Relaxed structures: Cmcm CaTi2O4(001) on Fd-3m Si(110)

7 cells of CaTi2O4(001) on 5 of Si(110), with [310] along [1-1-2]; the film is strained by +2.7% and −2.6% in the plane and +0.4% along its normal. The learned potential PET-MAD placed the film on the substrate, for up to three pairs of terminations. DFT then relaxed up to 6 Å on each side of the interface, with the rest of the substrate held and the rest of the film rigid, and the same atoms of each slab alone.

The interface (21 Ca, 10 H, 84 O, 120 Si and 42 Ti atoms), relaxed in r2SCAN+rVV10:
277
Lattice="3.8403 5.431 0 -11.5209 10.862 0 0 0 51.2" pbc="T T F"
H 0.008 2.223 6.821
H -1.909 4.58 6.821
H 1.932 4.58 6.821
H -7.673 7.654 6.821
H -3.832 7.654 6.821
H 0.008 7.654 6.821
H -9.589 10.011 6.821
H -5.749 10.011 6.821
H -1.909 10.011 6.821
H -7.673 13.085 6.821
Si 0.008 1.355 8.038
Si -5.753 5.451 8.037
Si -1.913 5.451 8.037
Si 1.928 5.451 8.037
Si -3.832 6.786 8.038
Si 0.008 6.786 8.038
Si -9.593 10.882 8.037
Si -5.753 10.882 8.037
Si -7.672 12.217 8.038
Si -3.832 12.217 8.038
Si 0.006 2.723 9.937
Si -1.914 4.077 9.936
Si 1.927 4.077 9.936
Si -7.675 8.154 9.937
Si -3.835 8.154 9.937
Si 0.006 8.154 9.937
Si -9.594 9.508 9.936
Si -5.754 9.508 9.936
Si -1.914 9.508 9.936
Si -7.675 13.585 9.937
Si 0.004 1.359 11.85
Si -3.836 6.79 11.85
Si 0.004 6.79 11.85
Si -7.677 12.221 11.85
Si -3.836 12.221 11.85
Si -5.758 5.435 11.851
Si -1.918 5.435 11.851
Si 1.922 5.435 11.851
Si -9.598 10.866 11.851
Si -5.758 10.866 11.851
Si 0 2.715 13.765
Si -1.92 4.073 13.765
Si 1.92 4.073 13.765
Si -7.681 8.146 13.765
Si -3.84 8.146 13.765
Si 0 8.146 13.765
Si -9.601 9.504 13.765
Si -5.76 9.504 13.765
Si -1.92 9.504 13.765
Si -7.681 13.577 13.765
Si 0 1.358 15.685
Si -5.76 5.431 15.685
Si -1.92 5.431 15.685
Si 1.92 5.431 15.685
Si -3.84 6.789 15.685
Si 0 6.789 15.685
Si -9.601 10.862 15.685
Si -5.76 10.862 15.685
Si -7.681 12.22 15.685
Si -3.84 12.22 15.685
Si 0 2.715 17.605
Si -1.92 4.073 17.605
Si 1.92 4.073 17.605
Si -7.681 8.146 17.605
Si -3.84 8.146 17.605
Si 0 8.146 17.605
Si -9.601 9.504 17.605
Si -5.76 9.504 17.605
Si -1.92 9.504 17.605
Si -7.681 13.577 17.605
Si 0 1.358 19.525
Si -5.76 5.431 19.525
Si -1.92 5.431 19.525
Si 1.92 5.431 19.525
Si -3.84 6.789 19.525
Si 0 6.789 19.525
Si -9.601 10.862 19.525
Si -5.76 10.862 19.525
Si -7.681 12.22 19.525
Si -3.84 12.22 19.525
Si 0 2.715 21.445
Si -1.92 4.073 21.445
Si 1.92 4.073 21.445
Si -7.681 8.146 21.445
Si -3.84 8.146 21.445
Si 0 8.146 21.445
Si -9.601 9.504 21.445
Si -5.76 9.504 21.445
Si -1.92 9.504 21.445
Si -7.681 13.577 21.445
Si 0 1.358 23.365
Si -5.76 5.431 23.365
Si -1.92 5.431 23.365
Si 1.92 5.431 23.365
Si -3.84 6.789 23.365
Si 0 6.789 23.365
Si -9.601 10.862 23.365
Si -5.76 10.862 23.365
Si -7.681 12.22 23.365
Si -3.84 12.22 23.365
Si -9.612 9.511 25.243
Si -5.729 9.458 25.243
Si -7.68 13.591 25.244
Si -0.05 2.757 25.263
Si -1.978 4.08 25.323
Si 1.914 4.066 25.328
Si -0.004 8.091 25.299
Si -7.688 8.15 25.334
Si -3.788 8.16 25.29
Si -1.888 9.536 25.304
Si -9.654 11.008 27.025
Si 0.019 6.588 27.135
Si -5.71 10.845 27.102
Si -7.632 12.167 27.078
Si -0.085 1.417 27.165
Si -5.736 5.545 27.186
Si -1.975 5.39 27.318
Si -3.807 6.882 27.27
Si -3.85 12.274 27.334
Si 1.999 5.298 27.369
Si -9.844 9.613 28.805
Si -0.181 8.047 28.866
Si -3.667 8.376 29.139
Si -7.874 8.451 29.125
Si -5.878 9.694 29.112
Si -1.754 9.766 29.148
Si -7.376 13.193 29.122
Si -0.075 2.616 29.179
Si 2.102 3.6 29.159
Si -2.122 3.923 29.2
O -3.603 7.581 30.683
O -2.685 4.482 30.764
O -8.278 8.116 30.785
O 2.072 3.889 30.874
O 1.465 6.709 31.038
O -3.991 10.705 31.036
O -8.991 11.483 31.05
Ti -5.595 11.86 31.245
Ti -4.546 5.761 31.312
Ti -9.987 9.661 31.349
Ti 1.025 1.82 31.399
Ti -0.085 8.095 31.375
Ti -5.069 8.986 31.4
Ti 0.517 5.085 31.503
O -5.804 7.144 32.116
O -0.296 3.293 32.228
O -0.883 6.43 32.185
O -1.408 9.487 32.235
O -11.308 11.032 32.161
O -6.904 13.338 32.224
O -6.405 10.284 32.274
Ti -1.319 1.579 32.576
Ti -1.806 4.642 32.602
Ti -2.401 7.741 32.575
Ti -7.345 8.464 32.613
Ti -2.951 10.837 32.574
Ti -7.906 11.598 32.579
Ti -8.392 14.697 32.633
O -3.416 5.965 32.927
O -2.843 2.907 33.043
O -3.975 9.036 33.037
O -8.893 9.771 33.008
O -4.554 12.181 33.017
O 1.502 5.178 33.106
O -9.466 13.024 33.058
Ca -4.246 4.245 34.436
Ca -4.778 7.335 34.441
Ca -5.894 13.526 34.444
O -0.732 1.608 34.526
Ca 0.674 3.457 34.482
O -1.29 4.752 34.514
Ca 0.144 6.587 34.476
O -1.847 7.821 34.494
O -6.765 8.574 34.505
Ca -5.353 10.451 34.454
O -2.373 10.944 34.533
Ca -10.26 11.224 34.454
O -7.35 11.703 34.537
O -7.845 14.833 34.515
O -2.929 2.86 35.912
O 1.46 5.187 35.912
O -3.478 5.963 35.912
O -4.026 9.066 35.912
O -8.964 9.842 35.912
O -4.575 12.17 35.912
O -9.512 12.946 35.912
Ti -1.311 1.525 36.35
Ti -1.86 4.629 36.35
Ti -2.408 7.732 36.35
Ti -7.346 8.508 36.35
Ti -2.957 10.835 36.35
Ti -7.895 11.611 36.35
Ti -8.443 14.715 36.35
O -0.425 3.26 36.981
O -0.973 6.364 36.981
O -5.911 7.139 36.981
O -1.522 9.467 36.981
O -6.459 10.243 36.981
O -11.397 11.019 36.981
O -7.008 13.346 36.981
Ti 1.003 1.893 37.62
Ti 0.454 4.996 37.62
Ti -4.484 5.772 37.62
Ti -0.095 8.1 37.62
Ti -5.032 8.875 37.62
Ti -9.97 9.651 37.62
Ti -5.581 11.979 37.62
O 2.077 3.665 38.056
O -2.86 4.441 38.056
O 1.529 6.769 38.056
O -3.409 7.544 38.056
O -8.346 8.32 38.056
O -3.957 10.648 38.056
O -8.895 11.424 38.056
O 0.433 1.803 39.502
Ca -1.549 3.062 39.501
O -0.116 4.906 39.502
Ca 2.84 5.389 39.501
O -5.053 5.682 39.502
Ca -2.097 6.165 39.501
Ca -7.035 6.941 39.501
O -0.664 8.01 39.502
O -5.602 8.786 39.502
Ca -2.646 9.268 39.501
Ca -7.584 10.044 39.501
O -6.15 11.889 39.502
Ca -8.132 13.148 39.501
O -6.699 14.993 39.502
O 2.067 3.672 40.933
O -2.87 4.448 40.933
O 1.519 6.775 40.933
O -3.419 7.551 40.933
O -8.356 8.327 40.933
O -3.967 10.654 40.933
O -8.905 11.43 40.933
Ti 1.011 1.898 41.348
Ti 0.463 5.002 41.348
Ti -4.475 5.777 41.348
Ti -0.086 8.105 41.348
Ti -5.023 8.881 41.348
Ti -9.961 9.657 41.348
Ti -5.572 11.984 41.348
O -0.42 3.257 41.986
O -0.969 6.36 41.986
O -5.906 7.136 41.986
O -1.518 9.464 41.986
O -6.455 10.24 41.986
O -11.393 11.015 41.986
O -7.004 13.343 41.986
Ti -1.294 1.511 42.658
Ti -1.842 4.614 42.658
Ti -2.391 7.718 42.658
Ti -7.328 8.494 42.658
Ti -2.939 10.821 42.658
Ti -7.877 11.597 42.658
Ti -8.425 14.7 42.658
O -2.926 2.84 43.11
O 1.463 5.167 43.11
O -3.475 5.943 43.11
O -4.023 9.046 43.11
O -8.961 9.822 43.11
O -4.572 12.15 43.11
O -9.51 12.926 43.11
O -0.641 1.619 44.392
Ca 0.592 3.43 44.355
Ca -4.346 4.206 44.355
O -1.19 4.722 44.392
Ca 0.043 6.533 44.355
Ca -4.894 7.309 44.355
O -1.739 7.826 44.392
O -6.676 8.601 44.392
Ca -5.443 10.413 44.355
O -2.287 10.929 44.392
Ca -10.38 11.188 44.355
O -7.225 11.705 44.392
Ca -5.992 13.516 44.355
O -7.773 14.808 44.392

The strained slab of Cmcm CaTi2O4(001) alone (21 Ca, 84 O and 42 Ti atoms), relaxed in r2SCAN+rVV10:
147
Lattice="3.8403 5.431 0 -11.5209 10.862 0 0 0 26.88" pbc="T T F"
O 1.972 3.677 6.71
O -2.966 4.453 6.71
O 1.423 6.781 6.71
O -3.515 7.557 6.71
O -8.452 8.332 6.711
O -4.063 10.66 6.71
O -9.001 11.436 6.71
Ti 1.134 1.935 7.268
Ti 0.585 5.038 7.268
Ti -4.353 5.814 7.268
Ti 0.036 8.142 7.268
Ti -4.901 8.918 7.268
Ti -9.84 9.694 7.268
Ti -5.45 12.021 7.268
O -0.358 3.286 7.851
O -0.906 6.39 7.851
O -5.844 7.166 7.851
O -1.455 9.493 7.852
O -6.393 10.269 7.851
O -11.33 11.045 7.851
O -6.941 13.372 7.851
Ti -1.262 1.537 8.328
Ti -1.81 4.64 8.328
Ti -2.359 7.743 8.328
Ti -7.297 8.519 8.328
Ti -2.907 10.847 8.328
Ti -7.845 11.623 8.328
Ti -8.394 14.726 8.328
O -2.893 2.866 8.88
O 1.496 5.193 8.88
O -3.442 5.969 8.88
O -3.99 9.073 8.88
O -8.928 9.848 8.88
O -4.539 12.176 8.88
O -9.477 12.952 8.88
O -0.734 1.626 10.258
Ca 0.676 3.463 10.269
Ca -4.261 4.239 10.27
O -1.283 4.73 10.258
Ca 0.129 6.567 10.27
Ca -4.809 7.343 10.27
O -1.831 7.833 10.258
O -6.768 8.609 10.258
Ca -5.358 10.446 10.27
O -2.38 10.937 10.258
Ca -10.295 11.222 10.27
O -7.317 11.713 10.258
Ca -5.906 13.549 10.27
O -7.866 14.816 10.258
O -2.932 2.863 11.681
O 1.457 5.19 11.681
O -3.481 5.966 11.681
O -4.03 9.07 11.681
O -8.967 9.845 11.681
O -4.578 12.173 11.681
O -9.516 12.949 11.681
Ti -1.315 1.528 12.12
Ti -1.863 4.632 12.12
Ti -2.412 7.735 12.12
Ti -7.349 8.511 12.12
Ti -2.96 10.839 12.12
Ti -7.898 11.615 12.12
Ti -8.447 14.718 12.12
O -0.428 3.263 12.751
O -0.977 6.367 12.751
O -5.914 7.143 12.751
O -1.525 9.47 12.751
O -6.463 10.246 12.751
O -11.4 11.022 12.751
O -7.011 13.35 12.751
Ti 0.999 1.896 13.39
Ti 0.451 5 13.39
Ti -4.487 5.775 13.39
Ti -0.098 8.103 13.39
Ti -5.035 8.879 13.39
Ti -9.973 9.655 13.39
Ti -5.584 11.982 13.39
O 2.074 3.668 13.826
O -2.864 4.444 13.826
O 1.525 6.772 13.826
O -3.412 7.548 13.826
O -8.35 8.323 13.826
O -3.961 10.651 13.826
O -8.898 11.427 13.826
O 0.43 1.806 15.272
Ca -1.552 3.065 15.271
O -0.119 4.91 15.272
Ca 2.837 5.392 15.271
O -5.056 5.685 15.272
Ca -2.101 6.168 15.271
Ca -7.038 6.944 15.271
O -0.667 8.013 15.272
O -5.605 8.789 15.272
Ca -2.649 9.271 15.271
Ca -7.587 10.047 15.271
O -6.154 11.892 15.272
Ca -8.136 13.151 15.271
O -6.702 14.996 15.272
O 2.064 3.675 16.703
O -2.873 4.451 16.703
O 1.515 6.778 16.703
O -3.422 7.554 16.703
O -8.36 8.33 16.703
O -3.971 10.658 16.703
O -8.908 11.434 16.703
Ti 1.008 1.901 17.117
Ti 0.46 5.005 17.117
Ti -4.478 5.781 17.117
Ti -0.089 8.108 17.117
Ti -5.027 8.884 17.117
Ti -9.964 9.66 17.117
Ti -5.575 11.988 17.117
O -0.424 3.26 17.756
O -0.972 6.363 17.756
O -5.91 7.139 17.756
O -1.521 9.467 17.756
O -6.458 10.243 17.756
O -11.396 11.019 17.756
O -7.007 13.346 17.756
Ti -1.297 1.514 18.428
Ti -1.845 4.617 18.428
Ti -2.394 7.721 18.428
Ti -7.332 8.497 18.428
Ti -2.943 10.824 18.428
Ti -7.88 11.6 18.428
Ti -8.429 14.704 18.428
O -2.929 2.843 18.88
O 1.459 5.17 18.88
O -3.478 5.946 18.88
O -4.027 9.05 18.88
O -8.964 9.825 18.88
O -4.575 12.153 18.88
O -9.513 12.929 18.88
Ca 0.589 3.433 20.125
Ca -4.349 4.209 20.125
Ca 0.04 6.537 20.125
Ca -4.898 7.312 20.125
Ca -5.446 10.416 20.125
Ca -10.384 11.192 20.125
Ca -5.995 13.519 20.125
O -0.645 1.622 20.162
O -1.193 4.725 20.162
O -1.742 7.829 20.162
O -6.679 8.605 20.162
O -2.291 10.932 20.162
O -7.228 11.708 20.162
O -7.777 14.812 20.162

The interface (21 Ca, 10 H, 84 O, 120 Si and 42 Ti atoms), relaxed in r2SCAN+rVV10:
277
Lattice="3.8403 5.431 0 -11.5209 10.862 0 0 0 53.76" pbc="T T F"
H 0.008 2.223 7.437
H -1.909 4.58 7.437
H 1.932 4.58 7.437
H -7.673 7.654 7.437
H -3.832 7.654 7.437
H 0.008 7.654 7.437
H -9.589 10.011 7.437
H -5.749 10.011 7.437
H -1.909 10.011 7.437
H -7.673 13.085 7.437
Si 0.008 1.355 8.654
Si -5.753 5.451 8.653
Si -1.913 5.451 8.653
Si 1.928 5.451 8.653
Si -3.832 6.786 8.654
Si 0.008 6.786 8.654
Si -9.593 10.882 8.653
Si -5.753 10.882 8.653
Si -7.672 12.217 8.654
Si -3.832 12.217 8.654
Si 0.006 2.723 10.553
Si -1.914 4.077 10.552
Si 1.927 4.077 10.552
Si -7.675 8.154 10.553
Si -3.835 8.154 10.553
Si 0.006 8.154 10.553
Si -9.594 9.508 10.552
Si -5.754 9.508 10.552
Si -1.914 9.508 10.552
Si -7.675 13.585 10.553
Si 0.004 1.359 12.466
Si -5.758 5.435 12.467
Si -1.918 5.435 12.467
Si 1.922 5.435 12.467
Si -3.836 6.79 12.466
Si 0.004 6.79 12.466
Si -9.598 10.866 12.467
Si -5.758 10.866 12.467
Si -7.677 12.221 12.466
Si -3.836 12.221 12.466
Si 0 2.715 14.381
Si -1.92 4.073 14.381
Si 1.92 4.073 14.381
Si -7.681 8.146 14.381
Si -3.84 8.146 14.381
Si 0 8.146 14.381
Si -9.601 9.504 14.381
Si -5.76 9.504 14.381
Si -1.92 9.504 14.381
Si -7.681 13.577 14.381
Si 0 1.358 16.301
Si -5.76 5.431 16.301
Si -1.92 5.431 16.301
Si 1.92 5.431 16.301
Si -3.84 6.789 16.301
Si 0 6.789 16.301
Si -9.601 10.862 16.301
Si -5.76 10.862 16.301
Si -7.681 12.22 16.301
Si -3.84 12.22 16.301
Si 0 2.715 18.221
Si -1.92 4.073 18.221
Si 1.92 4.073 18.221
Si -7.681 8.146 18.221
Si -3.84 8.146 18.221
Si 0 8.146 18.221
Si -9.601 9.504 18.221
Si -5.76 9.504 18.221
Si -1.92 9.504 18.221
Si -7.681 13.577 18.221
Si 0 1.358 20.141
Si -5.76 5.431 20.141
Si -1.92 5.431 20.141
Si 1.92 5.431 20.141
Si -3.84 6.789 20.141
Si 0 6.789 20.141
Si -9.601 10.862 20.141
Si -5.76 10.862 20.141
Si -7.681 12.22 20.141
Si -3.84 12.22 20.141
Si 0 2.715 22.061
Si -1.92 4.073 22.061
Si 1.92 4.073 22.061
Si -7.681 8.146 22.061
Si -3.84 8.146 22.061
Si 0 8.146 22.061
Si -9.601 9.504 22.061
Si -5.76 9.504 22.061
Si -1.92 9.504 22.061
Si -7.681 13.577 22.061
Si 0 1.358 23.981
Si -5.76 5.431 23.981
Si -1.92 5.431 23.981
Si 1.92 5.431 23.981
Si -3.84 6.789 23.981
Si 0 6.789 23.981
Si -9.601 10.862 23.981
Si -5.76 10.862 23.981
Si -7.681 12.22 23.981
Si -3.84 12.22 23.981
Si 0 2.701 25.899
Si -1.92 4.06 25.894
Si 1.911 4.069 25.911
Si -7.683 8.15 25.919
Si -3.849 8.157 25.886
Si -0.013 8.158 25.891
Si -9.6 9.516 25.911
Si -5.764 9.514 25.916
Si -1.931 9.509 25.903
Si -7.68 13.585 25.918
Si -0.007 1.354 27.818
Si -5.757 5.438 27.817
Si -1.955 5.416 27.804
Si 1.932 5.423 27.832
Si -0.014 6.741 27.8
Si -3.85 6.789 27.779
Si -9.598 10.87 27.83
Si -5.75 10.921 27.851
Si -7.689 12.23 27.87
Si -3.813 12.251 27.865
Si -0.052 8.485 29.313
Si -5.77 9.167 29.363
Si -7.675 13.852 29.556
Si -0.096 2.653 29.747
Si -1.879 4.132 29.785
Si 1.817 4.133 29.782
Si -3.803 8.037 29.768
Si -9.53 9.608 29.808
Si -2.063 9.598 29.809
Si -7.718 8.053 29.893
Ca -3.877 5.458 31.439
Ca -9.689 12.339 31.446
Ca -1.819 2.751 32.569
Ca -7.963 9.628 32.629
Ca -3.489 11.858 32.574
Ca 2.573 4.768 32.68
Ca -2.994 8.58 32.703
O 1.192 3.009 32.988
O -3.795 3.812 32.96
O 0.842 6.234 33.01
O -4.498 6.91 32.96
O -4.759 10.025 32.975
O -9.846 10.801 33.009
O -5.269 13.162 33.028
O -0.525 1.159 34.249
O -1.06 4.233 34.245
O -1.641 7.363 34.232
O -6.601 8.159 34.229
O -2.205 10.436 34.23
O -7.11 11.198 34.233
O -7.669 14.362 34.269
Ti -0.1 6.026 34.467
Ti -6.181 12.994 34.508
Ti 0.567 2.922 34.642
Ti -0.539 9.133 34.634
Ti -5.482 9.921 34.6
Ti -4.963 6.779 34.667
Ti -10.413 10.696 34.688
O 1.361 4.687 35.377
O 0.807 7.754 35.4
O -4.116 8.514 35.397
O -9.076 9.298 35.411
O -4.691 11.67 35.399
O -3.606 5.434 35.477
O -9.622 12.417 35.504
Ti -2.062 4.1 35.921
Ti 2.303 6.429 35.914
Ti -2.602 7.17 35.926
Ti -7.58 7.987 35.913
Ti -3.188 10.293 35.922
Ti -8.094 11.069 35.938
Ti -8.656 14.179 35.933
O -0.525 2.747 36.394
O -1.051 5.86 36.355
O -6.032 6.646 36.378
O -1.617 8.947 36.38
O -6.539 9.716 36.386
O -7.094 12.832 36.367
O -7.664 15.959 36.405
Ca 0.841 1.371 37.792
O 2.275 3.216 37.793
O -2.663 3.992 37.793
Ca 0.293 4.475 37.792
Ca -4.645 5.251 37.792
O 1.726 6.32 37.793
O -3.211 7.096 37.793
Ca -0.256 7.578 37.792
O -8.149 7.871 37.793
Ca -5.193 8.354 37.792
O -3.76 10.199 37.793
O -8.698 10.975 37.793
Ca -5.742 11.457 37.792
Ca -6.291 14.561 37.792
O -0.469 2.751 39.239
O -1.017 5.854 39.239
O -5.955 6.63 39.239
O -1.566 8.957 39.239
O -6.504 9.733 39.239
O -7.052 12.837 39.239
O -7.601 15.94 39.239
Ti -2.09 4.078 39.675
Ti 2.299 6.406 39.675
Ti -2.638 7.182 39.675
Ti -7.576 7.958 39.675
Ti -3.187 10.285 39.675
Ti -8.124 11.061 39.675
Ti -8.673 14.164 39.675
O 1.416 4.672 40.311
O -3.522 5.448 40.311
O 0.867 7.776 40.311
O -4.07 8.551 40.311
O -9.008 9.327 40.311
O -4.619 11.655 40.311
O -9.556 12.431 40.311
Ti 0.533 2.938 40.946
Ti -0.016 6.042 40.946
Ti -4.953 6.817 40.946
Ti -0.565 9.145 40.946
Ti -5.502 9.921 40.946
Ti -10.44 10.697 40.946
Ti -6.051 13.024 40.946
O -0.538 1.169 41.381
O -1.086 4.272 41.381
O -1.635 7.375 41.381
O -6.573 8.151 41.381
O -2.184 10.479 41.381
O -7.121 11.255 41.381
O -7.67 14.358 41.381
Ca -1.874 2.543 42.791
O 1.106 3.035 42.81
O -3.831 3.811 42.81
Ca 2.515 4.871 42.791
Ca -2.423 5.647 42.791
O 0.558 6.138 42.81
O -4.38 6.914 42.81
Ca -2.971 8.75 42.791
Ca -7.909 9.526 42.791
O -4.928 10.018 42.81
O -9.866 10.793 42.81
Ca -3.52 11.854 42.791
Ca -8.457 12.63 42.791
O -5.477 13.121 42.81
O -0.493 1.173 44.174
O -1.042 4.276 44.174
O -1.591 7.379 44.174
O -6.528 8.155 44.174
O -2.139 10.483 44.174
O -7.077 11.259 44.174
O -7.625 14.362 44.174
Ti 0.576 2.949 44.73
Ti 0.027 6.052 44.73
Ti -4.91 6.828 44.73
Ti -0.521 9.156 44.73
Ti -5.459 9.931 44.73
Ti -10.396 10.707 44.73
Ti -6.007 13.035 44.73
O 1.494 4.7 45.24
O -3.443 5.476 45.24
O 0.946 7.803 45.24
O -3.992 8.579 45.24
O -8.929 9.355 45.24
O -4.54 11.682 45.24
O -9.478 12.458 45.24
Ti -1.938 4.126 45.78
Ti 2.451 6.453 45.78
Ti -2.486 7.229 45.78
Ti -7.424 8.005 45.78
Ti -3.035 10.332 45.78
Ti -7.972 11.108 45.78
Ti -8.521 14.212 45.78
O -0.559 2.762 46.347
O -1.108 5.866 46.347
O -6.045 6.641 46.347
O -1.657 8.969 46.347
O -6.594 9.745 46.347
O -7.143 12.848 46.347
O -7.691 15.952 46.347

The strained slab of Cmcm CaTi2O4(001) alone (21 Ca, 84 O and 42 Ti atoms), relaxed in r2SCAN+rVV10:
147
Lattice="3.8403 5.431 0 -11.5209 10.862 0 0 0 26.88" pbc="T T F"
Ca -1.919 2.534 6.712
O 1.222 3.047 6.731
O -3.715 3.823 6.731
Ca 2.47 4.862 6.712
Ca -2.468 5.637 6.712
O 0.674 6.15 6.731
O -4.264 6.926 6.731
Ca -3.017 8.741 6.712
Ca -7.954 9.517 6.712
O -4.812 10.03 6.731
O -9.75 10.806 6.731
Ca -3.565 11.844 6.712
Ca -8.503 12.62 6.712
O -5.361 13.133 6.731
O -0.525 1.162 8.001
O -1.074 4.265 8.001
O -1.623 7.369 8.001
O -6.56 8.145 8.001
O -2.171 10.472 8.001
O -7.109 11.248 8.001
O -7.657 14.351 8.001
Ti 0.572 2.938 8.453
Ti 0.024 6.041 8.453
Ti -4.914 6.817 8.453
Ti -0.525 9.145 8.453
Ti -5.462 9.921 8.453
Ti -10.4 10.696 8.453
Ti -6.011 13.024 8.453
O 1.417 4.68 9.157
O -3.521 5.456 9.157
O 0.868 7.783 9.157
O -4.069 8.559 9.157
O -9.007 9.335 9.157
O -4.618 11.663 9.157
O -9.555 12.438 9.157
Ti -2.079 4.102 9.753
Ti 2.31 6.429 9.753
Ti -2.627 7.205 9.753
Ti -7.565 7.981 9.753
Ti -3.176 10.309 9.753
Ti -8.113 11.085 9.753
Ti -8.662 14.188 9.753
O -0.483 2.768 10.166
O -1.031 5.871 10.166
O -5.969 6.647 10.166
O -1.58 8.975 10.166
O -6.518 9.751 10.166
O -7.066 12.854 10.166
O -7.615 15.957 10.166
Ca 0.846 1.382 11.608
O 2.279 3.227 11.608
O -2.658 4.002 11.608
Ca 0.297 4.485 11.608
Ca -4.64 5.261 11.608
O 1.73 6.33 11.608
O -3.207 7.106 11.608
Ca -0.251 7.588 11.608
O -8.145 7.882 11.608
Ca -5.189 8.364 11.608
O -3.756 10.209 11.608
O -8.693 10.985 11.608
Ca -5.738 11.468 11.608
Ca -6.286 14.571 11.608
O -0.464 2.761 13.055
O -1.013 5.864 13.055
O -5.951 6.64 13.055
O -1.562 8.968 13.055
O -6.499 9.743 13.055
O -7.048 12.847 13.055
O -7.596 15.95 13.055
Ti -2.085 4.089 13.49
Ti 2.304 6.416 13.49
Ti -2.634 7.192 13.49
Ti -7.571 7.968 13.49
Ti -3.182 10.296 13.49
Ti -8.12 11.071 13.49
Ti -8.669 14.175 13.49
O 1.42 4.682 14.127
O -3.517 5.458 14.127
O 0.872 7.786 14.127
O -4.066 8.562 14.127
O -9.003 9.337 14.127
O -4.615 11.665 14.127
O -9.552 12.441 14.127
Ti 0.537 2.948 14.761
Ti -0.012 6.052 14.761
Ti -4.949 6.828 14.761
Ti -0.56 9.155 14.761
Ti -5.498 9.931 14.761
Ti -10.435 10.707 14.761
Ti -6.046 13.034 14.761
O -0.533 1.179 15.197
O -1.082 4.282 15.197
O -1.631 7.386 15.197
O -6.568 8.162 15.197
O -2.179 10.489 15.197
O -7.117 11.265 15.197
O -7.665 14.368 15.197
Ca -1.87 2.554 16.607
O 1.111 3.045 16.625
O -3.827 3.821 16.625
Ca 2.519 4.881 16.607
Ca -2.418 5.657 16.607
O 0.562 6.149 16.625
O -4.376 6.924 16.625
Ca -2.967 8.761 16.607
Ca -7.904 9.536 16.607
O -4.924 10.028 16.625
O -9.862 10.804 16.625
Ca -3.516 11.864 16.607
Ca -8.453 12.64 16.607
O -5.473 13.131 16.625
O -0.489 1.183 17.989
O -1.038 4.286 17.989
O -1.586 7.39 17.989
O -6.524 8.166 17.989
O -2.135 10.493 17.989
O -7.072 11.269 17.989
O -7.621 14.372 17.989
Ti 0.58 2.959 18.545
Ti 0.032 6.063 18.545
Ti -4.906 6.838 18.545
Ti -0.517 9.166 18.545
Ti -5.454 9.942 18.545
Ti -10.392 10.718 18.545
Ti -6.003 13.045 18.545
O 1.499 4.71 19.056
O -3.439 5.486 19.056
O 0.95 7.813 19.056
O -3.987 8.589 19.056
O -8.925 9.365 19.056
O -4.536 11.693 19.056
O -9.473 12.469 19.056
Ti -1.933 4.136 19.595
Ti 2.456 6.463 19.595
Ti -2.482 7.239 19.595
Ti -7.419 8.015 19.595
Ti -3.03 10.343 19.595
Ti -7.968 11.119 19.595
Ti -8.517 14.222 19.595
O -0.555 2.772 20.163
O -1.104 5.876 20.163
O -6.041 6.652 20.163
O -1.652 8.979 20.163
O -6.59 9.755 20.163
O -7.138 12.859 20.163
O -7.687 15.962 20.163
